Relaxed point defects in AlGa4N5 (P-4m2)

Each is one defect in a periodic cell, named by the atoms that it adds and removes. Nearby atoms may have rearranged, and its site needn't be the most stable one. Unless it was free, the lattice is the bulk crystal's, which may come from another functional.

One interstitial Ga atom (Al16Ga65N80, charge +1), loosely relaxed in r2SCAN+rVV10:
161
Lattice="6.3157 6.3157 0 -6.3157 6.3157 0 0 0 22.2954" pbc="T T T"
Al -0.101 1.602 0.908
Al 3.077 4.711 0.949
Al 3 7.949 0.887
Al -3.196 4.737 0.973
Al -0.038 4.746 0.984
Al -3.217 7.887 1.031
Al -0.066 7.911 0.997
Al -0.038 11.066 1.032
N 4.551 8.061 1.837
N 4.639 4.67 1.992
N -1.608 4.775 2.037
N 1.535 4.735 2.052
N -1.628 7.902 2.075
N 1.505 7.894 2.052
N 1.572 11.026 2.084
N 1.466 1.543 2.158
Ga 4.413 6.305 2.948
Ga -1.707 3.224 3.15
Ga 1.638 3.226 3.231
Ga -1.478 6.328 3.205
Ga 1.543 6.32 3.195
Ga 1.548 9.437 3.227
Ga -1.586 9.475 3.229
Ga -4.423 6.133 3.31
Ga -0.098 1.122 3.537
N -0.017 3.043 4.326
N 3.095 6.292 4.34
N -2.924 6.28 4.425
N 0.043 6.283 4.373
N -3.15 9.451 4.38
N -0.009 9.479 4.371
N 3.135 9.464 4.367
N -5.618 6.347 4.848
Ga 0.025 4.715 5.518
Ga 3.193 4.728 5.505
Ga -3.097 7.87 5.542
Ga 0.042 7.879 5.516
Ga 3.205 7.868 5.49
Ga -3.112 4.702 5.566
Ga 0.09 11.022 5.579
Ga 0.158 1.6 5.88
N 1.611 4.716 6.629
N 1.632 7.872 6.629
N -1.543 11.045 6.628
N -1.557 1.566 6.676
N -4.649 4.662 6.729
N -1.521 4.699 6.658
N -1.514 7.884 6.656
N -4.551 7.952 6.825
Ga -1.555 3.153 7.828
Ga -4.662 6.27 7.824
Ga -1.53 6.3 7.79
Ga 1.607 6.305 7.773
Ga 4.757 6.282 7.803
Ga 1.637 9.415 7.823
Ga -1.531 9.463 7.791
Ga 1.669 3.222 7.879
N -3.112 3.13 8.946
N 0.04 3.157 8.921
N -6.28 6.302 8.897
N -3.091 6.293 8.931
N 0.043 6.305 8.907
N 3.179 6.301 8.908
N 0.041 9.456 8.913
N -3.073 9.499 8.958
Ga 0.029 1.565 10.039
Ga -3.119 7.887 10.045
Ga 0.023 7.882 10.046
Ga 0.027 11.039 10.041
Ga -3.126 4.719 10.06
Ga 0.021 4.737 10.054
Ga 3.198 4.751 10.079
Ga 3.187 7.87 10.06
N -1.547 1.566 11.164
N -4.715 4.733 11.159
N -1.552 4.731 11.173
N 1.6 4.736 11.167
N -4.709 7.888 11.151
N -1.551 7.886 11.168
N 1.601 7.885 11.164
N -1.54 11.058 11.177
Ga -1.565 3.149 12.29
Ga 1.589 3.151 12.284
Ga -4.727 6.312 12.285
Ga -1.569 6.312 12.296
Ga 1.585 6.313 12.297
Ga 4.755 6.314 12.304
Ga -1.565 9.469 12.29
Ga 1.588 9.469 12.286
N -3.151 3.156 13.404
N 0.011 3.154 13.408
N -6.3 6.316 13.416
N -3.153 6.314 13.408
N 0.007 6.313 13.415
N 3.165 6.315 13.411
N -3.151 9.471 13.403
N 0.01 9.472 13.41
Ga 0 1.58 14.535
Ga -3.162 4.734 14.53
Ga -0.002 4.733 14.533
Ga 3.154 4.733 14.529
Ga -3.162 7.894 14.529
Ga -0.002 7.895 14.533
Ga 3.154 7.896 14.531
Ga 0 11.05 14.533
N 1.575 1.582 15.658
N -1.585 4.736 15.653
N 1.574 4.736 15.657
N 4.73 4.738 15.652
N -1.586 7.897 15.652
N 1.574 7.897 15.658
N 4.73 7.899 15.652
N 1.575 11.052 15.659
Ga -1.597 3.159 16.774
Ga 1.561 3.159 16.778
Ga -4.754 6.318 16.774
Ga -1.595 6.318 16.767
Ga 1.563 6.318 16.774
Ga 4.717 6.32 16.766
Ga -1.597 9.475 16.77
Ga 1.561 9.475 16.778
N -0.024 3.161 17.903
N 3.14 3.161 17.901
N -3.175 6.323 17.895
N -0.022 6.322 17.896
N 3.14 6.321 17.901
N 6.287 6.323 17.893
N -0.025 9.48 17.901
N 3.138 9.479 17.904
Ga -0.041 1.579 19.015
Ga -3.197 4.749 19.013
Ga -0.041 4.745 19.011
Ga 3.125 4.741 19.014
Ga -3.19 7.898 19.015
Ga -0.045 7.899 19.012
Ga 3.122 7.9 19.019
Ga -0.052 11.065 19.009
N 1.539 4.74 20.146
N 1.525 11.079 20.135
N 1.538 1.577 20.15
N 4.691 4.735 20.171
N -1.62 4.757 20.156
N -1.618 7.902 20.166
N 1.531 7.905 20.153
N 4.698 7.897 20.171
Al 1.497 9.506 21.149
Al -1.639 3.176 21.172
Al 1.531 3.158 21.158
Al -4.785 6.321 21.181
Al -1.63 6.328 21.193
Al 1.511 6.319 21.164
Al 4.68 6.313 21.191
Al -1.631 9.473 21.202
N 3.08 3.123 22.25
N -0.035 3.185 22.22
N 3.081 6.31 22.23
N 3.063 9.53 22.175
N -3.218 6.331 22.266
N -0.05 6.329 22.251
N 6.269 6.312 22.256
N -0.048 9.493 22.26

One interstitial Ga atom (Al16Ga65N80, charge +2, atomic moments summing to 0.7 μB), loosely relaxed in r2SCAN+rVV10:
161
Lattice="6.3157 6.3157 0 -6.3157 6.3157 0 0 0 22.2954" pbc="T T T"
Al 0.001 1.567 0.787
Al -3.159 4.728 0.965
Al 0 4.744 0.994
Al 3.158 4.729 0.965
Al -3.149 7.887 0.997
Al -0.001 7.886 1.004
Al 3.148 7.886 0.997
Al -0.001 11.026 0.991
N -1.592 4.78 2.042
N 1.592 4.781 2.041
N -1.592 10.992 2.039
N 1.59 10.993 2.039
N -1.525 1.561 2.086
N 1.522 1.569 2.092
N -1.589 7.887 2.068
N 1.588 7.889 2.067
Ga -4.58 6.114 3.246
Ga 4.577 6.118 3.24
Ga -1.55 6.343 3.229
Ga 1.551 6.343 3.228
Ga -1.547 9.436 3.227
Ga 1.547 9.435 3.228
Ga -0.004 1.581 3.304
Ga 1.744 3.349 3.251
Ga -1.743 3.354 3.258
N -0.003 12.581 4.338
N 0.007 3.202 4.354
N -3.105 6.298 4.396
N 0 6.323 4.37
N 3.105 6.297 4.395
N -3.099 9.482 4.398
N 0 9.462 4.371
N 3.099 9.484 4.4
Ga -3.146 7.891 5.532
Ga 0.001 7.893 5.533
Ga 3.146 7.888 5.532
Ga -3.159 4.735 5.577
Ga 3.159 4.734 5.575
Ga 0.001 4.8 5.567
Ga 0 10.989 5.565
Ga 0.001 1.578 5.758
N -1.577 7.892 6.647
N 1.578 7.891 6.648
N -1.575 4.732 6.662
N 1.576 4.732 6.663
N -4.694 7.891 6.691
N 4.695 7.891 6.69
N -1.574 11.054 6.661
N 1.574 11.054 6.662
Ga -1.591 3.171 7.834
Ga 1.591 3.172 7.834
Ga -4.725 6.297 7.836
Ga -1.578 6.323 7.811
Ga 1.579 6.323 7.811
Ga 4.725 6.297 7.835
Ga -1.577 9.461 7.81
Ga 1.577 9.461 7.81
N 0 3.154 8.915
N -3.149 6.311 8.923
N 0 6.314 8.912
N 3.149 6.311 8.923
N -3.149 9.474 8.922
N 0 9.468 8.912
N 3.149 9.474 8.922
N 0 12.629 8.916
Ga 0 1.576 10.059
Ga -3.158 4.734 10.065
Ga 0 4.738 10.057
Ga 3.158 4.734 10.065
Ga -3.155 7.892 10.06
Ga 0 7.892 10.057
Ga 3.155 7.892 10.06
Ga 0 11.045 10.057
N -1.577 4.733 11.165
N 1.577 4.733 11.165
N -4.737 7.892 11.162
N -1.577 7.891 11.165
N 1.577 7.891 11.165
N 4.736 7.892 11.163
N -1.577 11.05 11.165
N 1.577 11.05 11.165
Ga -1.578 3.154 12.296
Ga 1.578 3.154 12.296
Ga -4.738 6.313 12.295
Ga -1.578 6.312 12.296
Ga 1.578 6.312 12.296
Ga 4.738 6.313 12.295
Ga -1.578 9.47 12.296
Ga 1.578 9.47 12.296
N 0 3.153 13.411
N -3.158 6.311 13.409
N 0 6.311 13.411
N 3.158 6.311 13.41
N -3.158 9.469 13.41
N 0 9.469 13.411
N 3.158 9.469 13.41
N 0 12.627 13.411
Ga 0 1.574 14.533
Ga -3.158 4.732 14.533
Ga 0 4.732 14.533
Ga 3.158 4.732 14.533
Ga -3.158 7.89 14.532
Ga 0 7.89 14.533
Ga 3.158 7.89 14.532
Ga 0 11.048 14.533
N -1.579 4.731 15.657
N 1.579 4.731 15.657
N -4.738 7.889 15.657
N -1.579 7.889 15.656
N 1.579 7.889 15.656
N 4.738 7.889 15.657
N -1.579 11.047 15.657
N 1.579 11.046 15.657
Ga -1.578 3.152 16.769
Ga 1.578 3.152 16.769
Ga -4.738 6.309 16.769
Ga -1.579 6.311 16.768
Ga 1.578 6.311 16.769
Ga 4.737 6.31 16.769
Ga -1.579 9.467 16.769
Ga 1.578 9.467 16.769
N 0 3.153 17.904
N -3.159 6.309 17.9
N 0 6.31 17.901
N 3.159 6.309 17.9
N -3.159 9.465 17.9
N -0.001 9.464 17.902
N 3.159 9.465 17.9
N 0 12.62 17.904
Ga -0.001 1.571 19.004
Ga -3.158 4.729 19.002
Ga -0.001 4.735 19.01
Ga 3.157 4.729 19.002
Ga -3.154 7.887 19.007
Ga -0.001 7.887 19.012
Ga 3.153 7.887 19.007
Ga -0.001 11.038 19.011
N -1.585 4.74 20.161
N 1.583 4.74 20.161
N -4.739 7.886 20.162
N -1.581 7.886 20.165
N 1.58 7.885 20.165
N 4.739 7.886 20.163
N -1.586 11.031 20.161
N 1.585 11.031 20.161
Al -1.593 3.161 21.156
Al 1.592 3.16 21.156
Al -4.723 6.295 21.155
Al -1.578 6.314 21.184
Al 1.576 6.314 21.184
Al 4.723 6.295 21.156
Al -1.578 9.457 21.185
Al 1.576 9.457 21.184
N -0.001 3.182 22.222
N 0.001 12.587 22.219
N -3.171 6.316 22.261
N -0.001 6.313 22.26
N 3.17 6.316 22.258
N -3.172 9.456 22.26
N 0 9.457 22.259
N 3.171 9.456 22.26

One interstitial Al atom (Al17Ga64N80, charge +3), relaxed in r2SCAN+rVV10:
161
Lattice="6.3157 6.3157 0 -6.3157 6.3157 0 0 0 22.2954" pbc="T T T"
Al 0.002 1.584 1.031
Al -3.158 4.74 1.031
Al 0.002 4.742 1.031
Al 3.158 4.742 1.031
Al -3.158 7.9 1.031
Al 0.002 7.898 1.031
Al 3.158 7.898 1.031
Al 0.002 11.055 1.031
N -1.577 1.582 2.084
N 1.58 1.587 2.09
N -4.736 4.737 2.089
N -1.579 4.742 2.084
N 1.58 4.745 2.087
N 4.739 4.742 2.084
N -1.579 7.898 2.084
N 1.58 7.896 2.087
Ga -1.579 3.163 3.191
Ga 1.58 3.17 3.201
Ga -4.736 6.32 3.193
Ga -1.573 6.32 3.196
Ga 1.579 6.321 3.205
Ga 4.732 6.32 3.196
Ga -1.577 9.478 3.191
Ga 1.58 9.471 3.201
N 0.002 0.005 4.348
N -3.158 6.321 4.348
N -3.151 3.151 4.352
N -0.006 3.174 4.351
N 3.165 3.174 4.351
N -0.001 6.319 4.358
N 3.161 6.319 4.358
N -0.005 9.466 4.352
Ga -0.015 1.594 5.422
Ga -3.143 4.732 5.421
Ga -3.141 7.909 5.422
Ga -0.013 11.048 5.421
Ga 0.002 4.747 5.456
Ga 3.157 4.747 5.456
Ga 0.004 7.892 5.456
Ga 3.155 7.892 5.455
N -1.562 1.571 6.617
N 1.58 1.623 6.575
N 1.58 4.747 6.616
N -1.597 4.753 6.618
N -1.594 7.886 6.618
N 1.579 7.897 6.618
N 1.58 11.021 6.578
N -1.559 11.069 6.618
Ga -4.737 6.323 7.496
Ga -1.578 3.162 7.679
Ga 1.579 3.178 7.714
Ga -1.562 6.32 7.717
Ga 1.58 6.321 7.719
Ga 4.721 6.32 7.716
Ga -1.578 9.478 7.679
Ga 1.579 9.466 7.716
N -0.011 3.212 8.852
N 3.17 3.212 8.852
N -6.24 6.319 8.949
N -3.232 6.318 8.949
N -0.01 6.321 8.882
N 3.171 6.321 8.881
N -0.011 9.429 8.854
N 3.171 9.43 8.853
Ga -0.175 1.761 10.018
Ga -2.98 4.564 10.021
Ga 0.032 4.77 10.017
Ga 3.129 4.77 10.017
Al -4.736 6.321 10.019
Ga 0.028 7.871 10.018
Ga 3.132 7.872 10.017
Ga -2.983 8.076 10.017
Ga -0.175 10.88 10.02
N -4.735 4.814 11.084
N -4.736 7.825 11.085
N 1.581 7.912 11.149
N -1.525 4.732 11.18
N 1.581 4.732 11.153
N 4.687 4.731 11.179
N -1.53 7.91 11.178
N 4.689 7.911 11.179
Ga 1.581 3.178 12.315
Ga -1.563 6.322 12.318
Ga 1.581 6.323 12.313
Ga 4.723 6.322 12.317
Ga 1.581 9.46 12.317
Ga -1.576 3.163 12.352
Ga -1.578 9.478 12.352
Ga -4.735 6.317 12.535
N 0.015 3.144 13.412
N -3.167 3.184 13.411
N 0.006 6.322 13.412
N 3.156 6.322 13.413
N -3.169 9.46 13.412
N 0.013 9.499 13.41
N -3.118 6.321 13.453
N 6.278 6.32 13.453
Ga -0.01 1.597 14.609
Ga -3.146 4.728 14.61
Ga 0.01 4.745 14.572
Ga 3.151 4.745 14.572
Ga -3.145 7.913 14.61
Ga 0.011 7.899 14.572
Ga 3.151 7.899 14.571
Ga -0.008 11.043 14.609
N 1.581 1.581 15.679
N -4.735 4.744 15.68
N -1.563 4.735 15.676
N 1.581 4.738 15.671
N 4.724 4.735 15.675
N -1.562 7.906 15.676
N 1.581 7.902 15.671
N 4.723 7.905 15.675
Ga -1.578 3.162 16.834
Ga 1.58 3.166 16.83
Ga -4.736 6.321 16.834
Ga -1.57 6.32 16.824
Ga 1.58 6.32 16.821
Ga 4.73 6.32 16.824
Ga -1.577 9.478 16.834
Ga 1.58 9.474 16.83
N -0.004 0.004 17.923
N -3.158 3.163 17.93
N 0.002 3.16 17.929
N 3.158 3.161 17.929
N -3.151 6.319 17.924
N 0.005 6.319 17.927
N 3.156 6.319 17.926
N 0.002 9.479 17.93
Ga 0 1.581 19.068
Ga -3.156 4.742 19.069
Ga 0.002 4.741 19.068
Ga 3.158 4.741 19.068
Ga -3.156 7.897 19.068
Ga 0.001 7.898 19.068
Ga 3.158 7.897 19.068
Ga 0 11.058 19.069
N -1.578 1.582 20.193
N 1.58 1.581 20.192
N -4.736 4.742 20.192
N -1.578 4.741 20.193
N 1.58 4.74 20.193
N 4.737 4.741 20.193
N -1.578 7.898 20.193
N 1.58 7.898 20.193
Al -1.577 3.161 21.234
Al 1.58 3.161 21.233
Al -4.735 6.319 21.234
Al -1.578 6.319 21.235
Al 1.58 6.319 21.234
Al 4.739 6.319 21.235
Al -1.578 9.477 21.233
Al 1.58 9.477 21.233
N 0.003 0.004 22.289
N -3.157 3.161 22.287
N 0.002 3.162 22.288
N 3.159 3.162 22.288
N -3.158 6.32 22.289
N 0.001 6.32 22.287
N 3.159 6.32 22.287
N 0.002 9.477 22.287

One interstitial Al atom (Al17Ga64N80, charge +2, atomic moments summing to 0.7 μB), relaxed in r2SCAN+rVV10:
161
Lattice="6.3157 6.3157 0 -6.3157 6.3157 0 0 0 22.2954" pbc="T T T"
Al 0.002 1.584 1.031
Al -3.157 4.741 1.03
Al 0.002 4.742 1.03
Al 3.158 4.741 1.03
Al -3.157 7.9 1.031
Al 0.002 7.898 1.03
Al 3.158 7.898 1.03
Al 0.002 11.057 1.031
N -1.577 1.583 2.075
N 1.581 1.588 2.08
N -4.735 4.737 2.08
N -1.578 4.742 2.075
N 1.58 4.744 2.078
N 4.739 4.742 2.075
N -1.578 7.899 2.075
N 1.581 7.897 2.078
Ga -1.578 3.162 3.189
Ga 1.58 3.17 3.199
Ga -4.736 6.321 3.19
Ga -1.573 6.321 3.193
Ga 1.58 6.32 3.201
Ga 4.733 6.321 3.193
Ga -1.578 9.478 3.189
Ga 1.58 9.471 3.199
N 0.003 0.004 4.334
N -3.151 3.149 4.339
N -0.005 3.175 4.339
N 3.165 3.175 4.339
N -3.158 6.32 4.334
N -0.001 6.32 4.344
N 3.161 6.32 4.344
N -0.005 9.465 4.339
Ga -0.013 1.593 5.418
Ga -3.143 4.732 5.418
Ga -3.143 7.909 5.418
Ga -0.013 11.048 5.418
Ga 0.003 4.749 5.454
Ga 3.157 4.749 5.454
Ga 0.002 7.891 5.454
Ga 3.157 7.891 5.454
N -1.56 1.571 6.604
N 1.58 1.622 6.561
N 1.58 4.745 6.603
N -1.596 4.754 6.604
N -1.596 7.887 6.604
N 1.58 7.895 6.603
N 1.58 11.017 6.56
N -1.56 11.07 6.604
Ga -4.736 6.319 7.495
Ga -1.578 3.163 7.677
Ga 1.58 3.176 7.713
Ga -1.566 6.321 7.716
Ga 1.58 6.32 7.716
Ga 4.726 6.32 7.716
Ga -1.578 9.478 7.677
Ga 1.58 9.464 7.713
N -0.012 3.214 8.845
N 3.171 3.214 8.845
N -0.011 9.425 8.845
N 3.171 9.426 8.845
N -6.24 6.32 8.939
N -3.231 6.32 8.939
N -0.01 6.32 8.874
N 3.17 6.32 8.874
Ga -0.176 1.761 10.019
Ga -2.98 4.563 10.019
Ga 0.031 4.77 10.016
Ga 3.129 4.769 10.016
Al -4.736 6.32 10.018
Ga 0.03 7.87 10.016
Ga 3.131 7.87 10.016
Ga -2.98 8.076 10.018
Ga -0.176 10.879 10.019
N -4.736 4.812 11.091
N -4.736 7.827 11.092
N -1.524 4.73 11.186
N 1.58 4.73 11.155
N 4.683 4.73 11.186
N -1.524 7.911 11.186
N 1.58 7.909 11.155
N 4.684 7.911 11.186
Ga 1.58 3.175 12.314
Ga -1.564 6.32 12.319
Ga 1.58 6.319 12.311
Ga 4.723 6.32 12.318
Ga 1.58 9.464 12.314
Ga -1.578 3.162 12.354
Ga -1.578 9.478 12.353
Ga -4.736 6.319 12.534
N 0.013 3.144 13.425
N -3.169 3.18 13.424
N 0.006 6.32 13.424
N 3.154 6.321 13.424
N -3.169 9.46 13.425
N 0.013 9.496 13.424
N -3.117 6.32 13.468
N 6.277 6.32 13.468
Ga -0.009 1.597 14.612
Ga -3.147 4.727 14.611
Ga 0.009 4.743 14.574
Ga 3.151 4.743 14.574
Ga -3.147 7.913 14.612
Ga 0.009 7.898 14.574
Ga 3.151 7.898 14.574
Ga -0.009 11.043 14.611
N 1.58 1.582 15.694
N -4.736 4.742 15.693
N -1.564 4.735 15.688
N 1.58 4.74 15.683
N 4.724 4.735 15.688
N -1.564 7.905 15.689
N 1.58 7.901 15.683
N 4.724 7.905 15.689
Ga -1.578 3.162 16.837
Ga 1.58 3.167 16.833
Ga -4.736 6.32 16.836
Ga -1.571 6.32 16.827
Ga 1.58 6.32 16.824
Ga 4.731 6.32 16.827
Ga -1.578 9.478 16.837
Ga 1.58 9.473 16.833
N -0.004 0.005 17.933
N -3.158 3.164 17.939
N 0.002 3.162 17.939
N 3.158 3.162 17.939
N -3.152 6.321 17.933
N 0.004 6.321 17.935
N 3.156 6.321 17.936
N 0.002 9.479 17.939
Ga 0 1.583 19.071
Ga -3.156 4.743 19.071
Ga 0.002 4.743 19.072
Ga 3.159 4.743 19.072
Ga -3.156 7.898 19.071
Ga 0.002 7.898 19.072
Ga 3.159 7.898 19.072
Ga 0 11.058 19.071
N -1.578 1.584 20.198
N 1.58 1.583 20.196
N -4.736 4.743 20.197
N -1.578 4.743 20.198
N 1.58 4.742 20.198
N 4.738 4.742 20.198
N -1.578 7.9 20.198
N 1.58 7.9 20.198
Al -1.577 3.163 21.235
Al 1.581 3.163 21.234
Al -4.735 6.321 21.235
Al -1.577 6.321 21.236
Al 1.581 6.321 21.235
Al 4.739 6.321 21.236
Al -1.577 9.479 21.235
Al 1.581 9.479 21.234
N 0.003 0.004 22.286
N -3.157 3.162 22.286
N 0.002 3.162 22.285
N 3.159 3.162 22.285
N -3.158 6.32 22.286
N 0.002 6.32 22.285
N 3.159 6.32 22.285
N 0.002 9.478 22.286

N in place of one Ga atom (Al16Ga63N81, charge +2), loosely relaxed in r2SCAN+rVV10:
160
Lattice="6.3157 6.3157 0 -6.3157 6.3157 0 0 0 22.2954" pbc="T T T"
Al -0.001 1.579 1.05
Al -3.159 4.737 1.061
Al -0.001 4.74 1.055
Al 3.157 4.737 1.061
Al -3.16 7.894 1.057
Al -0.001 7.894 1.052
Al 3.157 7.894 1.058
Al -0.001 11.049 1.055
N -1.577 1.579 2.096
N 1.576 1.579 2.096
N -1.578 4.737 2.1
N 1.576 4.737 2.1
N 4.737 4.737 2.1
N -1.579 7.895 2.096
N 1.576 7.895 2.096
N 1.576 11.052 2.099
Ga -1.578 3.157 3.248
Ga 1.577 3.157 3.248
Ga -4.739 6.316 3.248
Ga -1.579 6.317 3.247
Ga 1.577 6.317 3.247
Ga 4.737 6.317 3.248
Ga -1.579 9.472 3.247
Ga 1.577 9.472 3.248
N -0.001 0.002 4.389
N -0.001 3.155 4.389
N -3.158 6.318 4.384
N -0.001 6.317 4.388
N 3.157 6.317 4.384
N -3.158 9.472 4.384
N -0.001 9.472 4.388
N 3.157 9.472 4.384
Ga -0.001 1.579 5.522
Ga -3.159 4.737 5.509
Ga -0.001 4.736 5.514
Ga 3.157 4.737 5.509
Ga -3.156 7.895 5.514
Ga -0.001 7.895 5.518
Ga 3.154 7.894 5.514
Ga -0.001 11.053 5.514
N -4.736 4.736 6.655
N -1.583 4.738 6.655
N 1.58 4.737 6.655
N 4.733 4.736 6.655
N -4.731 7.895 6.664
N -1.58 7.895 6.667
N 1.578 7.895 6.667
N 4.729 7.895 6.665
Ga -1.586 3.163 7.778
Ga 1.584 3.163 7.777
Ga -4.732 6.311 7.777
Ga -1.578 6.31 7.78
Ga 1.576 6.31 7.78
Ga 4.73 6.31 7.777
Ga -1.578 9.479 7.78
Ga 1.576 9.479 7.78
N -3.166 3.169 8.943
N -0.001 3.161 8.915
N 3.164 3.169 8.943
N -3.152 6.305 8.943
N -0.001 6.308 8.937
N 3.15 6.305 8.942
N -0.001 9.482 8.937
N -0.001 12.628 8.915
Ga 0 1.579 10.006
Ga -0.001 4.724 10.041
Ga -3.146 7.894 10.033
Ga -0.002 7.895 10.038
Ga 3.145 7.895 10.034
Ga -0.001 11.066 10.041
Ga -3.158 4.737 10.073
Ga 3.157 4.737 10.073
N -1.57 1.579 11.163
N 1.569 1.579 11.163
N -1.552 4.693 11.234
N 1.55 4.695 11.233
N -4.765 4.778 11.233
N 4.764 4.781 11.234
N -1.576 7.895 11.196
N 1.573 7.895 11.195
Ga -1.59 3.093 12.318
Ga 1.589 3.095 12.317
Ga -1.574 6.306 12.296
Ga 1.571 6.308 12.297
Ga -4.727 6.379 12.316
Ga 4.726 6.381 12.319
Ga -1.574 9.483 12.297
Ga 1.571 9.481 12.297
N -3.155 3.163 13.424
N 3.152 3.164 13.424
N -3.164 6.31 13.424
N -0.002 6.261 13.44
N 3.161 6.31 13.424
N -0.002 9.528 13.441
N 0.002 0.321 13.647
N 0.001 2.838 13.646
N 0.003 1.578 14.541
Ga -3.159 4.736 14.539
Ga 3.157 4.737 14.539
Ga -3.207 7.895 14.486
Ga 0 7.895 14.534
Ga 3.208 7.894 14.487
Ga -0.002 4.688 14.587
Ga -0.002 11.101 14.588
N -1.26 1.578 15.438
N 1.248 1.578 15.429
N -1.634 7.894 15.633
N 1.633 7.894 15.634
N -4.734 4.741 15.654
N -1.585 4.733 15.655
N 1.582 4.732 15.654
N 4.731 4.74 15.655
Ga -1.518 3.168 16.762
Ga 1.512 3.168 16.761
Ga -4.804 6.305 16.761
Ga -1.588 6.324 16.781
Ga 1.586 6.323 16.781
Ga 4.798 6.305 16.762
Ga -1.588 9.465 16.78
Ga 1.586 9.466 16.78
N -3.118 3.131 17.846
N 3.114 3.129 17.844
N -3.201 6.344 17.844
N 3.198 6.343 17.847
N -0.002 0.011 17.917
N -0.002 3.147 17.917
N -0.001 6.319 17.884
N -0.001 9.47 17.884
Ga -3.16 4.738 19.008
Ga 0 4.747 19.049
Ga 3.156 4.736 19.008
Ga -3.173 7.894 19.04
Ga -0.001 7.895 19.045
Ga 3.169 7.895 19.041
Ga 0 11.042 19.049
Ga -0.001 1.579 19.077
N -4.727 4.731 20.153
N -1.591 4.743 20.152
N 1.589 4.743 20.153
N 4.725 4.73 20.151
N -4.735 7.895 20.18
N -1.589 7.895 20.157
N 1.586 7.894 20.159
N 4.732 7.894 20.18
Al -1.585 3.164 21.233
Al 1.583 3.164 21.235
Al -4.733 6.31 21.234
Al -1.586 6.318 21.23
Al 1.584 6.318 21.23
Al 4.73 6.309 21.233
Al -1.586 9.471 21.23
Al 1.584 9.471 21.23
N -3.159 3.16 22.283
N -0.002 3.165 22.274
N 3.157 3.16 22.283
N -3.158 6.313 22.283
N -0.001 6.316 22.27
N 3.157 6.313 22.283
N -0.001 9.473 22.27
N -0.002 12.624 22.274
